Relaxed point defects in ScGa15N16 (I-43m)

Each is one defect in a periodic cell, named by the atoms that it adds and removes. Nearby atoms may have rearranged, and its site needn't be the most stable one. Unless it was free, the lattice is the bulk crystal's, which may come from another functional.

One N vacancy (Ga60N63Sc4, charge +3), loosely relaxed in r2SCAN:
127
Lattice="-9.0431 -9.0431 0 -9.0431 0 -9.0431 0 -9.0431 -9.0431" pbc="T T T"
Sc -18.033 -18.032 -18.035
N -12.428 -12.428 -16.95
N -14.684 -14.685 -16.944
N -10.193 -10.193 -16.935
N -12.381 -14.756 -14.759
N -14.756 -12.381 -14.759
N -14.684 -16.943 -14.685
N -16.943 -14.686 -14.687
N -10.181 -12.44 -14.696
N -12.439 -10.181 -14.696
N -7.941 -10.166 -14.707
N -10.165 -7.942 -14.707
Sc -13.561 -13.56 -13.556
Ga -11.29 -11.29 -13.563
Ga -6.789 -11.328 -13.538
Ga -9.045 -9.045 -13.538
Ga -11.329 -6.79 -13.538
Ga -6.803 -6.803 -13.528
N -10.178 -5.649 -12.45
N -12.428 -16.949 -12.43
N -14.759 -14.759 -12.38
N -10.181 -14.694 -12.443
N -16.948 -12.428 -12.43
N -12.369 -12.37 -12.374
N -7.933 -12.447 -12.448
N -14.693 -10.181 -12.443
N -10.165 -10.166 -12.44
N -5.648 -10.179 -12.449
N -12.447 -7.935 -12.448
N -7.926 -7.927 -12.436
Ga -11.288 -13.559 -11.293
Ga -6.791 -13.538 -11.329
Ga -13.558 -11.289 -11.293
Ga -9.045 -11.312 -11.316
Ga -4.508 -11.286 -11.288
Ga -6.77 -9.053 -11.312
Ga -11.311 -9.046 -11.316
Ga -13.537 -6.791 -11.329
Ga -9.052 -6.77 -11.312
Ga -4.537 -6.805 -11.284
Ga -11.285 -4.509 -11.288
Ga -6.805 -4.537 -11.284
N -10.194 -16.937 -10.198
N -12.439 -14.693 -10.184
N -7.945 -14.708 -10.166
N -14.693 -12.439 -10.185
N -10.164 -12.436 -10.168
N -5.648 -12.449 -10.181
N -16.938 -10.193 -10.196
N -12.435 -10.165 -10.168
N -7.858 -10.236 -10.238
N -3.391 -10.163 -10.164
N -14.707 -7.947 -10.166
N -10.236 -7.858 -10.239
N -5.661 -7.926 -10.168
N -7.925 -5.661 -10.168
N -12.448 -5.648 -10.181
N -10.162 -3.392 -10.164
Ga -6.769 -11.311 -9.055
Ga -11.311 -6.769 -9.055
Ga -2.307 -6.791 -9.065
Ga -4.534 -4.535 -9.06
Ga -6.791 -2.308 -9.065
Ga -9.046 -13.536 -9.047
Ga -11.313 -11.315 -9.05
Ga -13.535 -9.047 -9.047
Sc -9.042 -9.04 -9.036
Ga -4.538 -9.048 -9.049
Ga -6.77 -6.771 -9.038
Ga -9.048 -4.538 -9.049
N -10.167 -14.707 -7.946
N -12.448 -12.447 -7.938
N -7.927 -12.434 -7.928
N -14.707 -10.167 -7.947
N -10.239 -10.24 -7.857
N -5.661 -10.168 -7.926
N -12.432 -7.927 -7.929
N -7.851 -7.852 -7.854
N -3.397 -7.926 -7.929
N -10.167 -5.661 -7.926
N -5.642 -5.643 -7.916
N -7.926 -3.397 -7.929
Ga -11.331 -13.537 -6.79
Ga -6.802 -13.526 -6.804
Ga -13.537 -11.331 -6.789
Ga -9.052 -11.313 -6.77
Ga -4.537 -11.285 -6.804
Ga -11.312 -9.053 -6.77
Ga -2.306 -9.061 -6.792
Ga -6.768 -9.036 -6.772
Ga -13.525 -6.803 -6.804
Ga -9.035 -6.768 -6.771
Ga -4.528 -6.804 -6.808
Ga -11.285 -4.538 -6.804
Ga -6.803 -4.529 -6.808
Ga -9.061 -2.307 -6.792
Ga -0.236 -6.535 -6.537
Ga -6.532 -0.237 -6.534
N -7.925 -10.167 -5.665
N -10.167 -7.925 -5.664
N -3.33 -5.717 -5.719
N -5.717 -3.329 -5.72
N -10.178 -12.451 -5.65
N -12.449 -10.18 -5.65
N -5.641 -7.912 -5.644
N -7.911 -5.641 -5.644
Ga -11.287 -11.289 -4.511
Ga -6.803 -11.283 -4.54
Ga -4.533 -9.057 -4.537
Ga -9.048 -9.049 -4.541
Ga -11.283 -6.804 -4.54
Ga -6.805 -6.806 -4.533
Ga -9.056 -4.534 -4.537
Sc -4.528 -4.527 -4.52
Ga -0.014 -4.476 -4.477
Ga -4.475 -0.016 -4.476
N -10.163 -10.164 -3.396
N -7.927 -7.927 -3.401
N -5.72 -5.722 -3.328
N -3.336 -3.337 -3.339
Ga -6.792 -9.063 -2.311
Ga -9.062 -6.792 -2.311
Ga -0.014 -2.267 -2.27
Ga -2.267 -0.015 -2.271
Ga -6.533 -6.534 -0.237
Ga -4.475 -4.476 -0.017
Ga -2.267 -2.268 -0.015

One N vacancy (Ga60N63Sc4, charge -3), loosely relaxed in r2SCAN:
127
Lattice="-9.0431 -9.0431 0 -9.0431 0 -9.0431 0 -9.0431 -9.0431" pbc="T T T"
Ga -15.978 -15.972 -18.071
Ga -11.286 -11.288 -18.061
Sc -17.902 -17.903 -17.909
N -14.719 -14.719 -16.989
N -12.445 -12.445 -16.965
N -10.216 -10.217 -16.89
Ga -15.98 -18.021 -15.945
Ga -18.011 -15.977 -15.948
Ga -9.037 -11.291 -15.799
Ga -11.29 -9.038 -15.8
N -12.393 -14.769 -14.771
N -14.768 -12.391 -14.772
N -14.715 -16.975 -14.713
N -16.971 -14.714 -14.712
N -10.187 -12.456 -14.691
N -12.455 -10.187 -14.691
N -7.932 -10.217 -14.623
N -10.21 -7.932 -14.631
Ga -13.587 -18.08 -13.589
Ga -18.079 -13.587 -13.589
Sc -13.583 -13.581 -13.573
Ga -9.047 -13.563 -13.563
Ga -11.293 -11.293 -13.562
Ga -6.792 -11.292 -13.565
Ga -9.053 -9.054 -13.57
Ga -13.563 -9.047 -13.562
Ga -11.289 -6.796 -13.569
Ga -6.818 -6.82 -13.594
N -10.184 -14.693 -12.454
N -7.911 -12.444 -12.454
N -14.694 -10.183 -12.453
N -12.442 -7.911 -12.454
N -12.443 -16.961 -12.445
N -14.769 -14.771 -12.381
N -16.96 -12.444 -12.445
N -12.389 -12.389 -12.385
N -10.179 -10.179 -12.418
N -5.628 -10.179 -12.435
N -7.927 -7.927 -12.422
N -10.178 -5.629 -12.436
Ga -11.284 -18.058 -11.291
Ga -9.03 -15.801 -11.286
Ga -11.289 -13.566 -11.289
Ga -6.789 -13.551 -11.302
Ga -18.058 -11.285 -11.29
Ga -13.566 -11.288 -11.288
Ga -9.039 -11.331 -11.329
Ga -4.494 -11.271 -11.275
Ga -6.767 -9.055 -11.329
Ga -15.802 -9.029 -11.286
Ga -11.331 -9.038 -11.329
Ga -13.552 -6.791 -11.301
Ga -9.054 -6.767 -11.329
Ga -4.529 -6.806 -11.293
Ga -11.27 -4.496 -11.276
Ga -6.805 -4.53 -11.292
N -10.213 -16.89 -10.217
N -12.452 -14.693 -10.182
N -7.925 -14.609 -10.23
N -14.694 -12.452 -10.181
N -10.175 -12.424 -10.173
N -5.625 -12.43 -10.183
N -16.889 -10.214 -10.217
N -12.425 -10.174 -10.172
N -7.856 -10.235 -10.235
N -3.374 -10.151 -10.153
N -14.615 -7.923 -10.226
N -10.234 -7.855 -10.236
N -5.658 -7.928 -10.16
N -7.928 -5.658 -10.16
N -12.43 -5.625 -10.183
N -10.15 -3.376 -10.154
Ga -9.045 -13.578 -9.052
Ga -6.765 -11.329 -9.056
Ga -13.58 -9.044 -9.051
Ga -11.329 -6.765 -9.056
Ga -11.285 -15.803 -9.035
Ga -13.561 -13.561 -9.044
Ga -15.804 -11.286 -9.033
Ga -11.33 -11.33 -9.038
Sc -9.049 -9.048 -9.045
Ga -4.508 -9.035 -9.035
Ga -6.763 -6.763 -9.036
Ga -9.035 -4.509 -9.034
N -10.192 -14.65 -7.925
N -12.446 -12.447 -7.911
N -7.924 -12.422 -7.928
N -14.649 -10.194 -7.924
N -10.234 -10.235 -7.855
N -5.656 -10.162 -7.927
N -12.422 -7.925 -7.928
N -7.854 -7.855 -7.856
N -3.386 -7.919 -7.917
N -10.162 -5.657 -7.926
N -5.642 -5.643 -7.908
N -7.918 -3.388 -7.916
Ga -11.285 -13.571 -6.803
Ga -6.819 -13.602 -6.829
Ga -13.568 -11.287 -6.802
Ga -9.052 -11.33 -6.768
Ga -4.531 -11.298 -6.805
Ga -11.331 -9.053 -6.768
Ga -6.761 -9.035 -6.765
Ga -13.603 -6.82 -6.828
Ga -9.035 -6.761 -6.764
Ga -4.501 -6.794 -6.796
Ga -11.298 -4.533 -6.804
Ga -6.793 -4.502 -6.796
N -7.925 -10.16 -5.66
N -10.16 -7.925 -5.661
N -3.341 -5.699 -5.701
N -5.698 -3.342 -5.701
N -10.177 -12.436 -5.631
N -12.435 -10.178 -5.63
N -5.64 -7.907 -5.644
N -7.906 -5.64 -5.643
Ga -11.272 -11.274 -4.502
Ga -6.803 -11.294 -4.534
Ga -9.032 -9.032 -4.511
Ga -11.295 -6.803 -4.535
Ga -6.791 -6.792 -4.507
Sc -4.502 -4.502 -4.507
N -10.151 -10.152 -3.381
N -7.914 -7.913 -3.392
N -5.694 -5.695 -3.35
N -3.311 -3.312 -3.316
Ga -4.546 -4.547 0

One N vacancy (Ga60N63Sc4, charge +1), loosely relaxed in r2SCAN:
127
Lattice="-9.0431 -9.0431 0 -9.0431 0 -9.0431 0 -9.0431 -9.0431" pbc="T T T"
Ga -15.788 -15.786 -18.071
Sc -18.033 -18.033 -18.037
N -12.439 -12.44 -16.955
N -14.687 -14.687 -16.94
N -10.206 -10.207 -16.935
Ga -15.785 -18.074 -15.785
Ga -18.07 -15.785 -15.786
N -12.371 -14.749 -14.752
N -14.748 -12.37 -14.752
N -14.687 -16.938 -14.689
N -16.935 -14.686 -14.688
N -10.175 -12.438 -14.692
N -12.437 -10.175 -14.692
N -7.932 -10.149 -14.72
N -10.149 -7.932 -14.72
Sc -13.559 -13.559 -13.554
Ga -11.284 -11.284 -13.559
Ga -6.794 -11.29 -13.577
Ga -9.043 -9.043 -13.557
Ga -11.29 -6.794 -13.578
Ga -6.794 -6.795 -13.539
N -5.646 -10.177 -12.451
N -10.176 -5.647 -12.451
N -12.439 -16.953 -12.442
N -14.751 -14.753 -12.37
N -10.176 -14.689 -12.441
N -16.951 -12.44 -12.442
N -12.367 -12.368 -12.371
N -7.911 -12.446 -12.446
N -14.689 -10.176 -12.44
N -10.161 -10.161 -12.433
N -12.445 -7.912 -12.447
N -7.923 -7.923 -12.433
Ga -11.282 -13.556 -11.286
Ga -6.795 -13.576 -11.289
Ga -13.554 -11.282 -11.285
Ga -9.032 -11.317 -11.319
Ga -4.518 -11.29 -11.293
Ga -6.767 -9.053 -11.32
Ga -11.317 -9.032 -11.32
Ga -13.576 -6.796 -11.29
Ga -9.052 -6.767 -11.32
Ga -4.529 -6.804 -11.284
Ga -11.29 -4.519 -11.294
Ga -6.803 -4.53 -11.284
N -10.206 -16.933 -10.211
N -12.437 -14.689 -10.178
N -14.688 -12.438 -10.179
N -10.16 -12.43 -10.162
N -5.645 -12.45 -10.179
N -16.933 -10.207 -10.211
N -12.43 -10.16 -10.161
N -7.854 -10.232 -10.234
N -3.393 -10.167 -10.169
N -10.231 -7.853 -10.234
N -5.658 -7.925 -10.166
N -7.924 -5.659 -10.166
N -12.45 -5.646 -10.179
N -10.166 -3.395 -10.169
N -7.934 -14.718 -10.15
N -14.718 -7.933 -10.149
Ga -6.765 -11.319 -9.055
Ga -11.319 -6.765 -9.055
Ga -2.284 -6.78 -9.056
Ga -6.78 -2.285 -9.056
Ga -9.044 -13.556 -9.043
Ga -11.319 -11.32 -9.033
Ga -13.557 -9.043 -9.043
Sc -9.043 -9.042 -9.036
Ga -4.529 -9.048 -9.05
Ga -6.767 -6.768 -9.038
Ga -9.047 -4.53 -9.049
Ga -4.523 -4.524 -9.045
N -10.149 -14.718 -7.932
N -12.446 -12.447 -7.913
N -7.922 -12.431 -7.924
N -10.235 -10.235 -7.852
N -5.657 -10.165 -7.926
N -14.719 -10.149 -7.932
N -12.43 -7.923 -7.924
N -7.851 -7.851 -7.853
N -3.392 -7.926 -7.93
N -10.165 -5.658 -7.925
N -5.642 -5.643 -7.915
N -7.926 -3.394 -7.93
Ga -11.291 -13.577 -6.795
Ga -6.793 -13.537 -6.797
Ga -13.576 -11.291 -6.796
Ga -9.052 -11.321 -6.767
Ga -4.529 -11.284 -6.804
Ga -11.32 -9.052 -6.766
Ga -2.285 -9.053 -6.785
Ga -6.765 -9.036 -6.769
Ga -13.537 -6.794 -6.797
Ga -9.035 -6.765 -6.768
Ga -4.519 -6.802 -6.805
Ga -11.284 -4.53 -6.804
Ga -6.801 -4.52 -6.806
Ga -9.053 -2.287 -6.785
N -7.924 -10.164 -5.661
N -10.164 -7.924 -5.661
N -3.334 -5.716 -5.718
N -5.716 -3.333 -5.719
N -10.176 -12.451 -5.647
N -12.451 -10.177 -5.647
N -5.641 -7.911 -5.644
N -7.91 -5.641 -5.644
Ga -11.292 -11.293 -4.522
Ga -6.802 -11.282 -4.533
Ga -9.047 -9.048 -4.532
Ga -4.524 -9.044 -4.527
Ga -11.283 -6.802 -4.533
Ga -6.803 -6.804 -4.523
Ga -9.044 -4.524 -4.527
Sc -4.529 -4.527 -4.52
Ga -0.005 -4.517 -4.518
Ga -4.516 -0.006 -4.518
N -10.167 -10.168 -3.398
N -7.927 -7.928 -3.396
N -5.72 -5.721 -3.331
N -3.336 -3.336 -3.339
Ga -6.781 -9.054 -2.288
Ga -9.054 -6.782 -2.289
Ga -0.008 -2.276 -2.279
Ga -2.274 -0.009 -2.279
Ga -4.516 -4.516 -0.008
Ga -2.274 -2.276 -0.012

One N vacancy (Ga60N63Sc4, charge -1, atomic moments summing to 1.3 μB), loosely relaxed in r2SCAN:
127
Lattice="-9.0431 -9.0431 0 -9.0431 0 -9.0431 0 -9.0431 -9.0431" pbc="T T T"
Ga -15.891 -15.89 -18.061
Ga -11.295 -11.296 -18.074
Sc -17.94 -17.941 -17.943
N -14.71 -14.711 -16.968
N -12.443 -12.444 -16.962
N -10.204 -10.206 -16.908
Ga -15.889 -18.052 -15.888
Ga -18.05 -15.889 -15.888
Ga -9.046 -11.31 -15.812
Ga -11.309 -9.047 -15.812
N -12.384 -14.76 -14.763
N -14.76 -12.383 -14.765
N -14.708 -16.964 -14.71
N -16.963 -14.709 -14.71
N -10.182 -12.449 -14.692
N -12.448 -10.183 -14.691
N -7.93 -10.185 -14.669
N -10.184 -7.93 -14.671
Sc -13.573 -13.571 -13.566
Ga -11.289 -11.29 -13.562
Ga -6.794 -11.288 -13.574
Ga -9.049 -9.049 -13.565
Ga -11.289 -6.795 -13.574
Ga -6.809 -6.81 -13.575
N -10.181 -14.691 -12.451
N -14.691 -10.181 -12.45
N -12.442 -16.96 -12.445
N -14.763 -14.764 -12.38
N -16.958 -12.442 -12.445
N -12.38 -12.38 -12.38
N -7.909 -12.446 -12.449
N -10.17 -10.17 -12.427
N -5.637 -10.178 -12.442
N -12.446 -7.91 -12.448
N -7.925 -7.926 -12.428
N -10.178 -5.638 -12.443
Ga -11.294 -18.071 -11.298
Ga -9.045 -15.81 -11.31
Ga -11.286 -13.561 -11.29
Ga -6.794 -13.569 -11.29
Ga -18.07 -11.295 -11.298
Ga -13.561 -11.286 -11.29
Ga -9.035 -11.324 -11.326
Ga -4.503 -11.277 -11.281
Ga -6.767 -9.054 -11.325
Ga -15.811 -9.045 -11.309
Ga -11.324 -9.035 -11.325
Ga -13.568 -6.795 -11.29
Ga -9.053 -6.767 -11.325
Ga -4.53 -6.807 -11.291
Ga -11.276 -4.504 -11.282
Ga -6.806 -4.531 -11.291
N -10.202 -16.906 -10.207
N -12.447 -14.69 -10.184
N -7.93 -14.665 -10.188
N -14.689 -12.448 -10.183
N -10.169 -12.426 -10.17
N -5.635 -12.439 -10.182
N -16.906 -10.203 -10.207
N -12.426 -10.169 -10.17
N -7.856 -10.233 -10.235
N -3.381 -10.156 -10.158
N -14.666 -7.93 -10.187
N -10.232 -7.855 -10.235
N -5.658 -7.926 -10.163
N -7.925 -5.659 -10.163
N -12.439 -5.635 -10.182
N -10.155 -3.381 -10.158
Ga -6.766 -11.324 -9.056
Ga -11.324 -6.765 -9.056
Ga -11.307 -15.81 -9.048
Ga -13.564 -13.565 -9.046
Ga -9.047 -13.565 -9.048
Ga -15.81 -11.307 -9.047
Ga -11.324 -11.325 -9.036
Ga -13.565 -9.047 -9.048
Sc -9.046 -9.045 -9.04
Ga -4.517 -9.04 -9.041
Ga -6.764 -6.765 -9.036
Ga -9.04 -4.518 -9.041
N -10.182 -14.671 -7.929
N -12.446 -12.447 -7.912
N -7.924 -12.426 -7.927
N -14.67 -10.183 -7.93
N -10.234 -10.236 -7.854
N -5.658 -10.163 -7.927
N -12.425 -7.924 -7.927
N -7.853 -7.853 -7.855
N -3.388 -7.921 -7.922
N -10.162 -5.658 -7.926
N -5.642 -5.643 -7.91
N -7.92 -3.389 -7.922
Ga -11.289 -13.571 -6.797
Ga -6.808 -13.574 -6.812
Ga -13.57 -11.289 -6.797
Ga -9.052 -11.326 -6.767
Ga -4.531 -11.292 -6.806
Ga -11.325 -9.053 -6.766
Ga -6.762 -9.035 -6.766
Ga -13.574 -6.809 -6.812
Ga -9.034 -6.763 -6.766
Ga -4.509 -6.797 -6.8
Ga -11.292 -4.532 -6.806
Ga -6.797 -4.51 -6.8
N -7.925 -10.161 -5.661
N -10.161 -7.925 -5.661
N -3.339 -5.706 -5.708
N -5.705 -3.339 -5.709
N -10.178 -12.441 -5.637
N -12.44 -10.179 -5.636
N -5.641 -7.908 -5.643
N -7.907 -5.641 -5.643
Ga -9.042 -13.578 -4.537
Ga -11.279 -11.28 -4.505
Ga -6.804 -11.29 -4.535
Ga -13.578 -9.043 -4.537
Ga -9.039 -9.04 -4.52
Ga -4.521 -9.045 -4.523
Ga -11.291 -6.805 -4.536
Ga -6.797 -6.798 -4.513
Ga -9.045 -4.522 -4.523
Sc -4.514 -4.514 -4.51
N -10.156 -10.156 -3.384
N -7.92 -7.92 -3.392
N -5.707 -5.708 -3.338
N -3.322 -3.323 -3.324
Ga -4.536 -4.537 -0.003

One N vacancy (Ga60N63Sc4, charge +2, atomic moments summing to 0.5 μB), loosely relaxed in r2SCAN:
127
Lattice="-9.0431 -9.0431 0 -9.0431 0 -9.0431 0 -9.0431 -9.0431" pbc="T T T"
Sc -18.027 -18.027 -18.031
N -12.433 -12.434 -16.952
N -14.684 -14.685 -16.941
N -10.198 -10.199 -16.933
N -12.377 -14.753 -14.755
N -14.753 -12.376 -14.756
N -14.684 -16.94 -14.685
N -16.939 -14.684 -14.685
N -10.178 -12.44 -14.694
N -12.439 -10.179 -14.694
N -7.938 -10.161 -14.71
N -10.161 -7.938 -14.71
Sc -13.561 -13.559 -13.555
Ga -11.287 -11.288 -13.562
Ga -6.79 -11.309 -13.559
Ga -11.309 -6.79 -13.559
Ga -9.045 -9.045 -13.546
Ga -6.799 -6.8 -13.533
N -12.434 -16.951 -12.436
N -14.755 -14.756 -12.375
N -10.179 -14.691 -12.443
N -16.95 -12.434 -12.436
N -12.368 -12.369 -12.373
N -7.92 -12.447 -12.448
N -14.69 -10.179 -12.443
N -10.164 -10.165 -12.436
N -5.647 -10.179 -12.449
N -12.446 -7.922 -12.448
N -7.925 -7.926 -12.434
N -10.178 -5.647 -12.449
Ga -11.286 -13.558 -11.29
Ga -6.792 -13.558 -11.308
Ga -13.556 -11.286 -11.29
Ga -9.038 -11.316 -11.319
Ga -4.511 -11.287 -11.289
Ga -6.769 -9.054 -11.315
Ga -11.315 -9.039 -11.319
Ga -13.557 -6.792 -11.309
Ga -9.053 -6.769 -11.316
Ga -4.533 -6.805 -11.285
Ga -11.287 -4.512 -11.289
Ga -6.804 -4.534 -11.284
N -10.199 -16.933 -10.204
N -12.439 -14.691 -10.182
N -7.941 -14.709 -10.161
N -14.69 -12.44 -10.182
N -10.163 -12.433 -10.167
N -5.646 -12.449 -10.181
N -16.933 -10.199 -10.203
N -12.431 -10.164 -10.166
N -7.856 -10.235 -10.236
N -3.391 -10.164 -10.165
N -14.708 -7.942 -10.161
N -10.234 -7.856 -10.237
N -5.66 -7.926 -10.167
N -7.925 -5.66 -10.167
N -12.448 -5.647 -10.181
N -10.163 -3.392 -10.166
Ga -6.767 -11.315 -9.055
Ga -11.315 -6.767 -9.055
Ga -2.297 -6.786 -9.063
Ga -4.529 -4.53 -9.052
Ga -6.785 -2.297 -9.063
Ga -9.046 -13.544 -9.047
Ga -11.317 -11.318 -9.042
Ga -13.543 -9.046 -9.047
Sc -9.043 -9.041 -9.036
Ga -4.533 -9.048 -9.049
Ga -6.769 -6.77 -9.038
Ga -9.048 -4.534 -9.049
N -10.161 -14.709 -7.941
N -12.447 -12.448 -7.925
N -7.925 -12.433 -7.927
N -14.708 -10.162 -7.941
N -10.237 -10.238 -7.855
N -5.66 -10.166 -7.926
N -12.432 -7.925 -7.927
N -7.852 -7.852 -7.854
N -3.394 -7.926 -7.929
N -10.166 -5.66 -7.926
N -5.642 -5.643 -7.916
N -7.925 -3.395 -7.929
Ga -11.311 -13.557 -6.791
Ga -6.798 -13.531 -6.8
Ga -13.556 -11.311 -6.791
Ga -9.053 -11.316 -6.769
Ga -4.533 -11.284 -6.805
Ga -11.316 -9.053 -6.768
Ga -2.297 -9.059 -6.789
Ga -6.767 -9.036 -6.771
Ga -13.53 -6.798 -6.8
Ga -9.035 -6.767 -6.77
Ga -4.524 -6.803 -6.807
Ga -11.284 -4.534 -6.804
Ga -6.803 -4.525 -6.807
Ga -9.058 -2.297 -6.789
Ga -0.115 -6.638 -6.639
Ga -6.638 -0.115 -6.64
N -7.924 -10.166 -5.663
N -10.165 -7.925 -5.663
N -3.333 -5.716 -5.719
N -5.716 -3.332 -5.72
N -10.178 -12.449 -5.648
N -12.449 -10.179 -5.648
N -5.641 -7.911 -5.645
N -7.91 -5.642 -5.645
Ga -11.289 -11.289 -4.515
Ga -6.803 -11.283 -4.537
Ga -9.048 -9.048 -4.537
Ga -4.528 -9.049 -4.532
Ga -11.283 -6.803 -4.537
Ga -6.804 -6.805 -4.528
Ga -9.049 -4.529 -4.532
Sc -4.528 -4.526 -4.519
Ga -0.013 -4.495 -4.496
Ga -4.495 -0.014 -4.496
N -10.164 -10.165 -3.395
N -7.927 -7.928 -3.398
N -5.72 -5.721 -3.33
N -3.335 -3.336 -3.338
Ga -6.786 -9.06 -2.3
Ga -9.059 -6.787 -2.3
Ga -0.01 -2.269 -2.272
Ga -2.269 -0.01 -2.273
Ga -6.642 -6.643 -0.113
Ga -4.495 -4.495 -0.014
Ga -2.269 -2.27 -0.011

One N vacancy (Ga60N63Sc4, charge -2, atomic moments summing to 0.7 μB), loosely relaxed in r2SCAN:
127
Lattice="-9.0431 -9.0431 0 -9.0431 0 -9.0431 0 -9.0431 -9.0431" pbc="T T T"
Ga -13.589 -13.589 -18.082
Ga -11.298 -11.296 -18.067
Ga -15.91 -15.964 -17.993
Sc -17.939 -17.92 -17.899
N -14.712 -14.717 -16.96
N -12.448 -12.449 -16.96
N -10.218 -10.214 -16.899
Ga -9.034 -11.298 -15.814
Ga -11.303 -9.034 -15.806
N -12.378 -14.763 -14.763
N -14.766 -12.385 -14.766
N -14.707 -16.973 -14.717
N -16.984 -14.712 -14.717
N -10.174 -12.449 -14.695
N -12.452 -10.182 -14.693
N -7.916 -10.173 -14.684
N -10.204 -7.92 -14.654
Sc -13.576 -13.575 -13.571
Ga -11.285 -11.288 -13.57
Ga -6.796 -11.28 -13.581
Ga -13.564 -9.044 -13.564
Ga -9.045 -9.038 -13.588
Ga -11.293 -6.79 -13.568
Ga -6.822 -6.817 -13.601
N -14.691 -10.182 -12.451
N -12.442 -16.962 -12.445
N -14.77 -14.77 -12.393
N -10.173 -14.694 -12.448
N -16.964 -12.44 -12.443
N -12.377 -12.383 -12.391
N -7.904 -12.448 -12.448
N -10.163 -10.17 -12.438
N -5.636 -10.178 -12.439
N -12.448 -7.909 -12.446
N -7.926 -7.925 -12.431
N -10.181 -5.631 -12.435
Ga -11.291 -18.064 -11.289
Ga -9.037 -15.812 -11.291
Ga -11.285 -13.563 -11.293
Ga -6.8 -13.58 -11.278
Ga -18.063 -11.286 -11.286
Ga -13.557 -11.289 -11.295
Ga -9.033 -11.323 -11.332
Ga -4.506 -11.276 -11.276
Ga -15.805 -9.044 -11.294
Ga -11.319 -9.036 -11.336
Ga -6.769 -9.05 -11.33
Ga -13.57 -6.801 -11.285
Ga -9.052 -6.767 -11.331
Ga -4.533 -6.805 -11.299
Ga -11.277 -4.501 -11.275
Ga -6.806 -4.532 -11.3
N -10.211 -16.897 -10.206
N -12.454 -14.689 -10.194
N -7.921 -14.677 -10.167
N -14.687 -12.455 -10.195
N -10.164 -12.423 -10.181
N -5.636 -12.441 -10.178
N -16.896 -10.206 -10.202
N -12.412 -10.174 -10.183
N -7.854 -10.231 -10.236
N -3.383 -10.155 -10.154
N -14.649 -7.934 -10.19
N -10.23 -7.855 -10.238
N -5.659 -7.925 -10.165
N -7.925 -5.658 -10.165
N -12.439 -5.633 -10.179
N -10.156 -3.378 -10.153
Ga -13.562 -13.562 -9.05
Ga -6.768 -11.326 -9.053
Ga -13.557 -9.059 -9.053
Ga -11.324 -6.766 -9.057
Ga -11.302 -15.796 -9.041
Ga -9.054 -13.571 -9.043
Ga -15.796 -11.301 -9.048
Ga -11.323 -11.331 -9.041
Sc -9.047 -9.046 -9.042
Ga -4.516 -9.034 -9.038
Ga -6.763 -6.763 -9.039
Ga -9.035 -4.514 -9.04
N -10.235 -14.614 -7.932
N -12.448 -12.444 -7.918
N -7.926 -12.423 -7.926
N -14.617 -10.227 -7.94
N -10.234 -10.237 -7.855
N -5.659 -10.161 -7.926
N -12.419 -7.927 -7.927
N -7.852 -7.853 -7.857
N -3.392 -7.914 -7.92
N -10.159 -5.658 -7.928
N -5.642 -5.641 -7.912
N -7.914 -3.389 -7.924
Ga -9.037 -15.901 -6.924
Ga -15.87 -8.997 -6.945
Ga -11.306 -13.55 -6.788
Ga -6.822 -13.587 -6.811
Ga -13.554 -11.302 -6.793
Ga -9.055 -11.328 -6.765
Ga -4.534 -11.294 -6.804
Ga -11.326 -9.057 -6.765
Ga -6.763 -9.034 -6.764
Ga -13.576 -6.817 -6.811
Ga -9.033 -6.763 -6.765
Ga -4.507 -6.791 -6.796
Ga -11.29 -4.532 -6.805
Ga -6.792 -4.506 -6.799
N -7.926 -10.16 -5.659
N -10.158 -7.927 -5.66
N -3.35 -5.695 -5.696
N -5.701 -3.342 -5.701
N -10.182 -12.432 -5.627
N -12.434 -10.18 -5.628
N -5.642 -7.907 -5.643
N -7.904 -5.642 -5.643
Ga -11.276 -11.275 -4.495
Ga -6.806 -11.292 -4.532
Ga -13.583 -9.041 -4.542
Ga -9.037 -9.038 -4.512
Ga -11.287 -6.806 -4.53
Ga -6.797 -6.799 -4.507
Ga -9.041 -4.522 -4.522
Sc -4.518 -4.509 -4.495
Ga -0.001 -4.539 -4.541
N -10.154 -10.152 -3.376
N -7.917 -7.921 -3.387
N -5.709 -5.709 -3.334
N -3.32 -3.317 -3.315
